Relaxed structures from a DFT study of HNMe2 adsorbed on bare Ti(0001)

They can include metastable forms and reference structures, such as a clean host or a free molecule. Learned potentials proposed many of the starting structures, and made any amorphous part.

A slab (C2H7NTi64, net moment 0.8 μB), relaxed in r2SCAN+rVV10 with the first 32 atoms held:
74
Lattice="11.7103 0 0 -5.8552 10.1414 0 0 0 28" pbc="T T F"
Ti 0 1.69 5
Ti 2.928 1.69 5
Ti 5.855 1.69 5
Ti 8.783 1.69 5
Ti -1.464 4.226 5
Ti 1.464 4.226 5
Ti 4.391 4.226 5
Ti 7.319 4.226 5
Ti -2.928 6.761 5
Ti 0 6.761 5
Ti 2.928 6.761 5
Ti 5.855 6.761 5
Ti -4.391 9.296 5
Ti -1.464 9.296 5
Ti 1.464 9.296 5
Ti 4.391 9.296 5
Ti 1.464 0.845 7.313
Ti 4.391 0.845 7.313
Ti 7.319 0.845 7.313
Ti 10.246 0.845 7.313
Ti 0 3.381 7.313
Ti 2.928 3.381 7.313
Ti 5.855 3.381 7.313
Ti 8.783 3.381 7.313
Ti -1.464 5.916 7.313
Ti 1.464 5.916 7.313
Ti 4.391 5.916 7.313
Ti 7.319 5.916 7.313
Ti -2.928 8.451 7.313
Ti 0 8.451 7.313
Ti 2.928 8.451 7.313
Ti 5.855 8.451 7.313
Ti 1.47 4.271 9.738
Ti -1.421 9.269 9.738
Ti 4.355 9.268 9.742
Ti 0.067 1.649 9.793
Ti 2.862 1.65 9.795
Ti 5.854 1.715 9.762
Ti 8.796 1.709 9.761
Ti -1.477 4.207 9.761
Ti 4.414 4.202 9.764
Ti 7.317 4.224 9.793
Ti -2.948 6.755 9.762
Ti 0.009 6.76 9.779
Ti 2.923 6.76 9.777
Ti 5.883 6.758 9.761
Ti 1.466 9.293 9.778
Ti -4.388 9.369 9.794
Ti 4.384 0.836 11.91
Ti 10.258 0.836 11.917
Ti 0.016 3.372 11.909
Ti 2.917 3.374 11.915
Ti 4.395 5.915 11.949
Ti -2.926 8.469 11.912
Ti 5.856 8.467 11.919
Ti 7.322 0.848 11.952
Ti 5.854 3.378 12
Ti 8.782 3.38 11.988
Ti -1.466 5.915 11.953
Ti 1.465 5.919 11.992
Ti 7.319 5.915 11.99
Ti 0.004 8.448 11.99
Ti 2.92 8.444 11.989
Ti 1.457 0.842 12.288
N 1.547 0.895 14.573
H 2.394 1.46 14.655
H 0.36 2.62 14.828
H -3.168 9.279 14.816
H -0.479 1.083 15.095
H -4.909 9.09 15.091
C -4.054 9.75 15.247
C 0.457 1.62 15.253
H 0.648 1.699 16.329
H -3.902 9.891 16.323

A slab (C2H7NTi64, net moment 0.8 μB), relaxed in r2SCAN+rVV10 with the first 32 atoms held:
74
Lattice="11.7103 0 0 -5.8552 10.1414 0 0 0 28" pbc="T T F"
Ti 0 1.69 5
Ti 2.928 1.69 5
Ti 5.855 1.69 5
Ti 8.783 1.69 5
Ti -1.464 4.226 5
Ti 1.464 4.226 5
Ti 4.391 4.226 5
Ti 7.319 4.226 5
Ti -2.928 6.761 5
Ti 0 6.761 5
Ti 2.928 6.761 5
Ti 5.855 6.761 5
Ti -4.391 9.296 5
Ti -1.464 9.296 5
Ti 1.464 9.296 5
Ti 4.391 9.296 5
Ti 1.464 0.845 7.313
Ti 4.391 0.845 7.313
Ti 7.319 0.845 7.313
Ti 10.246 0.845 7.313
Ti 0 3.381 7.313
Ti 2.928 3.381 7.313
Ti 5.855 3.381 7.313
Ti 8.783 3.381 7.313
Ti -1.464 5.916 7.313
Ti 1.464 5.916 7.313
Ti 4.391 5.916 7.313
Ti 7.319 5.916 7.313
Ti -2.928 8.451 7.313
Ti 0 8.451 7.313
Ti 2.928 8.451 7.313
Ti 5.855 8.451 7.313
Ti 2.975 1.663 9.736
Ti 8.75 1.664 9.739
Ti 0.006 6.803 9.739
Ti 5.858 1.686 9.779
Ti 0.004 1.765 9.794
Ti -1.394 4.186 9.796
Ti 1.401 4.184 9.794
Ti 4.392 4.25 9.762
Ti 7.331 4.245 9.764
Ti -2.939 6.74 9.764
Ti 2.946 6.735 9.764
Ti 5.853 6.762 9.795
Ti -4.412 9.283 9.761
Ti -1.458 9.296 9.779
Ti 1.461 9.298 9.774
Ti 4.423 9.294 9.764
Ti 1.47 0.857 11.908
Ti 10.251 0.864 11.915
Ti 2.92 3.369 11.908
Ti 8.797 3.373 11.918
Ti -1.451 5.907 11.918
Ti 1.45 5.903 11.914
Ti 2.932 8.449 11.949
Ti 4.399 0.841 11.993
Ti 7.318 0.841 11.985
Ti 5.857 3.382 11.954
Ti 4.391 5.914 11.997
Ti 7.318 5.916 11.994
Ti -2.928 8.449 11.954
Ti 0.004 8.454 11.985
Ti 5.857 8.452 11.997
Ti -0.003 3.382 12.294
H 1.02 2.837 14.647
N 0.118 3.311 14.578
H 10.833 1.468 14.822
H 1.072 5.174 14.834
H 9.838 2.904 15.118
H -0.677 5.179 15.122
C -0.882 2.468 15.259
C 0.243 4.61 15.265
H -0.671 2.395 16.333
H 0.418 4.473 16.339

A slab (C2H7NTi64, net moment 0.6 μB), relaxed in r2SCAN+rVV10 with the first 32 atoms held:
74
Lattice="11.7103 0 0 -5.8552 10.1414 0 0 0 28" pbc="T T F"
Ti 0 1.69 5
Ti 2.928 1.69 5
Ti 5.855 1.69 5
Ti 8.783 1.69 5
Ti -1.464 4.226 5
Ti 1.464 4.226 5
Ti 4.391 4.226 5
Ti 7.319 4.226 5
Ti -2.928 6.761 5
Ti 0 6.761 5
Ti 2.928 6.761 5
Ti 5.855 6.761 5
Ti -4.391 9.296 5
Ti -1.464 9.296 5
Ti 1.464 9.296 5
Ti 4.391 9.296 5
Ti 1.464 0.845 7.313
Ti 4.391 0.845 7.313
Ti 7.319 0.845 7.313
Ti 10.246 0.845 7.313
Ti 0 3.381 7.313
Ti 2.928 3.381 7.313
Ti 5.855 3.381 7.313
Ti 8.783 3.381 7.313
Ti -1.464 5.916 7.313
Ti 1.464 5.916 7.313
Ti 4.391 5.916 7.313
Ti 7.319 5.916 7.313
Ti -2.928 8.451 7.313
Ti 0 8.451 7.313
Ti 2.928 8.451 7.313
Ti 5.855 8.451 7.313
Ti -0.023 1.697 9.768
Ti 2.94 1.693 9.766
Ti 5.858 1.692 9.776
Ti 8.795 1.671 9.776
Ti -1.459 4.238 9.773
Ti 1.468 4.214 9.775
Ti 4.398 4.225 9.777
Ti 7.31 4.217 9.768
Ti -2.912 6.754 9.772
Ti -0.002 6.759 9.778
Ti 2.928 6.752 9.765
Ti 5.846 6.777 9.776
Ti -4.395 9.269 9.768
Ti -1.467 9.303 9.775
Ti 1.458 9.293 9.765
Ti 4.419 9.311 9.783
Ti 1.46 0.843 11.927
Ti 2.933 8.455 11.946
Ti 4.39 0.847 11.98
Ti 7.316 0.845 11.968
Ti 10.243 0.846 12.009
Ti -0.001 3.381 11.971
Ti 2.928 3.379 11.979
Ti 5.852 3.379 11.983
Ti 8.783 3.379 11.956
Ti -1.463 5.917 11.99
Ti 1.462 5.913 11.972
Ti 4.39 5.914 11.97
Ti 7.317 5.917 11.956
Ti 5.853 8.449 12.008
Ti -2.928 8.451 11.97
Ti -0.003 8.452 11.973
H 10.091 0.47 14.446
H 5.466 8.503 14.452
H 0.833 0.49 15.033
C 10.565 0.726 15.43
C 5.918 8.794 15.437
H -1.041 1.809 15.485
H -4.798 8.352 15.498
N 0.123 0.078 15.631
H 9.85 0.399 16.19
H 5.279 8.338 16.196

A slab (C2H7NTi64, net moment 10.9 μB), relaxed in rev-vdW-DF2 with the first 32 atoms held:
74
Lattice="11.6682 0 0 -5.8341 10.1049 0 0 0 27.8992" pbc="T T F"
Ti 0 1.684 4.982
Ti 2.917 1.684 4.982
Ti 5.834 1.684 4.982
Ti 8.751 1.684 4.982
Ti -1.459 4.211 4.982
Ti 1.459 4.211 4.982
Ti 4.375 4.211 4.982
Ti 7.293 4.211 4.982
Ti -2.917 6.737 4.982
Ti 0 6.737 4.982
Ti 2.917 6.737 4.982
Ti 5.834 6.737 4.982
Ti -4.375 9.262 4.982
Ti -1.459 9.262 4.982
Ti 1.459 9.262 4.982
Ti 4.375 9.262 4.982
Ti 1.459 0.842 7.287
Ti 4.375 0.842 7.287
Ti 7.293 0.842 7.287
Ti 10.209 0.842 7.287
Ti 0 3.369 7.287
Ti 2.918 3.369 7.287
Ti 5.834 3.369 7.287
Ti 8.751 3.369 7.287
Ti -1.459 5.895 7.287
Ti 1.459 5.895 7.287
Ti 4.375 5.895 7.287
Ti 7.293 5.895 7.287
Ti -2.917 8.421 7.287
Ti 0 8.421 7.287
Ti 2.918 8.421 7.287
Ti 5.834 8.421 7.287
Ti 1.453 4.293 9.634
Ti -1.399 9.227 9.635
Ti 4.302 9.232 9.639
Ti 0.07 1.637 9.685
Ti 2.823 1.642 9.68
Ti 5.816 1.732 9.676
Ti 8.765 1.727 9.682
Ti -1.497 4.186 9.681
Ti 4.398 4.175 9.679
Ti 7.275 4.214 9.696
Ti -2.968 6.736 9.675
Ti 0.001 6.746 9.694
Ti 2.895 6.746 9.698
Ti 5.868 6.741 9.676
Ti 1.448 9.258 9.695
Ti -4.382 9.361 9.687
Ti 4.308 0.817 11.758
Ti 10.281 0.809 11.775
Ti 7.295 0.851 11.814
Ti 0.065 3.32 11.759
Ti 2.855 3.319 11.766
Ti -1.468 5.895 11.815
Ti 4.386 5.887 11.806
Ti -2.922 8.497 11.763
Ti 5.842 8.494 11.77
Ti 5.847 3.365 11.892
Ti 8.738 3.374 11.879
Ti 1.454 5.89 11.875
Ti 7.296 5.88 11.874
Ti 0.005 8.417 11.874
Ti 2.919 8.421 11.873
Ti 1.467 0.84 12.371
N 1.581 0.898 14.601
H 2.413 1.508 14.65
H 0.311 2.579 14.847
H -3.022 9.291 14.822
H -0.451 1.001 15.178
H -4.754 9.026 15.162
C 0.469 1.589 15.296
C -3.919 9.729 15.282
H 0.692 1.704 16.372
H -3.736 9.898 16.358

A slab (C2H7NTi64, net moment 3.8 μB), relaxed in vdW-DF2 with the first 32 atoms held:
74
Lattice="11.8977 0 0 -5.9488 10.3037 0 0 0 28.448" pbc="T T F"
Ti 0 1.717 5.08
Ti 2.975 1.717 5.08
Ti 5.949 1.717 5.08
Ti 8.924 1.717 5.08
Ti -1.487 4.294 5.08
Ti 1.487 4.294 5.08
Ti 4.461 4.294 5.08
Ti 7.436 4.294 5.08
Ti -2.975 6.869 5.08
Ti 0 6.869 5.08
Ti 2.975 6.869 5.08
Ti 5.949 6.869 5.08
Ti -4.461 9.445 5.08
Ti -1.487 9.445 5.08
Ti 1.487 9.445 5.08
Ti 4.461 9.445 5.08
Ti 1.487 0.859 7.43
Ti 4.461 0.859 7.43
Ti 7.436 0.859 7.43
Ti 10.41 0.859 7.43
Ti 0 3.435 7.43
Ti 2.975 3.435 7.43
Ti 5.949 3.435 7.43
Ti 8.924 3.435 7.43
Ti -1.487 6.011 7.43
Ti 1.487 6.011 7.43
Ti 4.461 6.011 7.43
Ti 7.436 6.011 7.43
Ti -2.975 8.586 7.43
Ti 0 8.586 7.43
Ti 2.975 8.586 7.43
Ti 5.949 8.586 7.43
Ti 1.483 4.368 9.823
Ti -1.431 9.415 9.825
Ti 4.396 9.415 9.828
Ti 0.072 1.674 9.877
Ti 2.886 1.674 9.873
Ti 5.927 1.761 9.867
Ti 8.934 1.756 9.872
Ti -1.52 4.268 9.872
Ti 4.484 4.265 9.869
Ti 7.423 4.296 9.879
Ti -3.018 6.866 9.864
Ti 0 6.878 9.882
Ti 2.958 6.878 9.883
Ti 5.984 6.875 9.869
Ti 1.479 9.44 9.883
Ti -4.47 9.542 9.879
Ti 4.39 0.83 12.001
Ti 10.484 0.826 12.009
Ti 7.434 0.867 12.049
Ti 0.068 3.387 11.997
Ti 2.914 3.385 12
Ti 4.473 6.008 12.043
Ti -2.98 8.661 11.996
Ti 5.954 8.664 12.009
Ti 5.966 3.436 12.114
Ti 8.909 3.441 12.107
Ti -1.495 6.008 12.052
Ti 1.487 6.009 12.096
Ti 7.443 5.993 12.101
Ti 0.002 8.584 12.102
Ti 2.976 8.588 12.098
Ti 1.492 0.859 12.637
N 1.608 0.924 14.943
H 2.554 1.313 15.012
H 0.769 2.866 15.181
H -3.561 9.265 15.213
H -0.341 1.528 15.532
H -5.298 9.424 15.528
C 0.684 1.882 15.641
C -4.327 9.902 15.653
H 0.933 1.952 16.706
H -4.123 10.038 16.721
